Relaxed surfaces of KTbTe4 (P4/nbm)

Miller indices refer to the conventional cell with roughly a = 6.8 Å, c = 8.6 Å. A slab's termination, or an adsorbate's site, needn't be the most stable one. Unless it was free, the lattice is the bulk crystal's, which may come from another functional.

A (001) slab (4 K, 4 Tb and 16 Te atoms), relaxed in PBEsol:
24
Lattice="6.7416 0 0 0 6.7416 0 0 0 32.9936" pbc="T T F"
K 5.056 5.056 8.147
Te 4.038 0.714 10.312
Te 6.075 2.657 10.312
Te 2.657 4.038 10.312
Te 0.714 6.075 10.312
Tb 1.685 1.685 12.141
Tb 5.056 5.056 12.14
Te 6.048 0.689 13.963
Te 4.064 2.681 13.963
Te 0.689 4.064 13.963
Te 2.681 6.048 13.963
K 1.685 1.685 16.494
K 5.056 5.056 16.499
Te 4.06 0.693 19.031
Te 6.052 2.678 19.031
Te 2.678 4.06 19.031
Te 0.693 6.052 19.031
Tb 1.685 1.685 20.853
Tb 5.056 5.056 20.852
Te 6.028 0.667 22.682
Te 4.085 2.704 22.682
Te 0.667 4.085 22.682
Te 2.704 6.028 22.682
K 1.685 1.685 24.846

A (001) slab (4 K, 4 Tb and 16 Te atoms), relaxed in PBEsol with the first 8 atoms held:
24
Lattice="6.7416 0 0 0 6.7416 0 0 0 30.4597" pbc="T T F"
Tb 1.685 1.685 12.138
Tb 5.056 5.056 12.138
Te 6.05 0.692 13.963
Te 4.063 2.679 13.963
Te 0.692 4.063 13.963
Te 2.679 6.05 13.963
K 1.685 1.685 16.497
K 5.056 5.056 16.497
K 1.685 1.685 8.039
K 5.056 5.056 8.039
Te 4.042 0.672 10.296
Te 6.07 2.699 10.296
Te 2.699 4.042 10.296
Te 0.672 6.07 10.296
Te 4.062 0.691 18.959
Te 6.05 2.679 18.959
Te 2.679 4.062 18.959
Te 0.691 6.05 18.959
Tb 1.685 1.685 20.855
Tb 5.056 5.056 20.855
Te 6.05 0.691 22.675
Te 4.062 2.679 22.675
Te 0.691 4.062 22.675
Te 2.679 6.05 22.675

A (110) slab (6 K, 6 Tb and 24 Te atoms), relaxed in PBEsol:
36
Lattice="8.7168 0 0 0 9.5341 0 0 0 29.8611" pbc="T T F"
Te 5.067 2.386 7.875
Te 3.65 7.148 7.875
Te 2.59 2.383 9.007
Te 6.127 7.151 9.007
Tb 4.358 0 10.151
Tb 4.358 4.767 10.151
K 0 0 10.337
K 0 4.767 10.341
Te 6.159 2.383 10.959
Te 2.558 7.151 10.959
Te 2.554 0.976 12.58
Te 2.555 3.791 12.58
Te 6.162 5.743 12.58
Te 6.163 8.558 12.58
Te 6.228 2.383 13.847
Te 2.489 7.151 13.847
K 0 0 14.931
Tb 4.358 0 14.931
K 0 4.767 14.931
Tb 4.358 4.767 14.931
Te 2.489 2.383 16.014
Te 6.228 7.151 16.014
Te 6.163 0.976 17.282
Te 6.162 3.791 17.282
Te 2.555 5.743 17.282
Te 2.554 8.558 17.282
Te 2.558 2.383 18.902
Te 6.159 7.151 18.902
K 0 0 19.524
K 0 4.767 19.521
Tb 4.358 0 19.71
Tb 4.358 4.767 19.71
Te 6.127 2.383 20.854
Te 2.59 7.151 20.854
Te 3.65 2.386 21.986
Te 5.067 7.148 21.986

A (111) slab (6 K, 6 Tb and 24 Te atoms), relaxed in PBEsol with the first 14 atoms held:
36
Lattice="9.5341 0 0 4.767 9.9351 0 0 0 28.1074" pbc="T T F"
K 4.767 6.504 11.962
K 9.534 6.504 11.962
Te 11.918 9.197 12.32
Te 5.745 3.137 12.838
Te 8.556 3.137 12.838
Te 7.151 8.258 14.037
Tb 4.767 0.393 14.054
Tb 9.534 0.393 14.054
Te 2.384 2.463 14.071
Te 3.789 7.584 15.269
Te 10.512 7.584 15.269
Te 7.151 1.524 15.787
K 4.767 4.217 16.145
K 9.534 4.217 16.145
Te 2.282 1.902 7.96
Te 10.98 4.537 7.968
K 4.568 8.783 7.995
Te 7.331 3.761 8.491
Te 4.119 5.313 8.568
Te 7.18 0.827 9.883
Tb 4.759 2.65 9.918
Tb 9.651 2.596 10.061
Te 8.587 9.823 11.047
Te 5.779 9.766 11.126
Te 2.447 3.897 11.641
Te 7.087 6.824 16.467
Te 3.755 0.955 16.981
Te 0.947 0.898 17.061
Tb 9.417 8.125 18.047
Tb 4.775 8.072 18.19
Te 11.888 9.894 18.225
Te 5.415 5.408 19.54
Te 11.737 6.96 19.617
K 4.966 1.938 20.112
Te 8.088 6.184 20.139
Te 7.252 8.819 20.147

A (112) slab (8 K, 8 Tb and 32 Te atoms), relaxed in PBEsol with the first 20 atoms held:
48
Lattice="9.5341 0 0 0 12.9183 0 0 0 27.903" pbc="T T F"
K 0 4.123 11.683
K 4.767 4.123 11.683
Tb 0 10.582 11.683
Tb 4.767 10.582 11.683
Te 5.745 7.592 11.945
Te 8.556 7.592 11.945
Te 2.384 12.535 12.37
Te 2.384 6.554 12.893
Te 7.151 11.091 13.69
Te 7.151 5.11 14.213
Te 0.978 10.054 14.638
Te 3.789 10.054 14.638
K 0 0.604 14.9
K 4.767 0.604 14.9
Tb 0 7.064 14.9
Tb 4.767 7.064 14.9
Te 0.978 4.073 15.161
Te 3.789 4.073 15.161
Te 7.151 9.017 15.586
Te 7.151 3.036 16.11
Te 7.151 12.202 7.774
Te 0.951 3.935 8.089
Te 3.816 3.935 8.089
K 0.041 7.41 8.603
K 4.726 7.41 8.603
Te 0.981 11.215 8.722
Te 3.786 11.215 8.722
Tb 4.972 1.223 8.826
Tb 9.329 1.223 8.826
Te 7.151 3.316 8.756
Te 7.151 10.071 9.63
Te 2.384 1.707 10.468
Te 2.384 8.633 10.97
Te 5.752 0.674 11.662
Te 8.549 0.674 11.662
Te 2.384 7.519 16.992
Te 5.744 6.78 17.873
Te 8.557 6.78 17.873
K 0.043 10.238 18.107
K 4.724 10.238 18.107
Tb 5.005 3.753 18.165
Tb 9.296 3.753 18.165
Te 5.74 0.741 18.331
Te 8.561 0.741 18.331
Te 2.384 2.19 18.491
Te 2.384 5.346 18.819
Te 2.384 12.498 19.361
Te 7.151 4.148 20.154
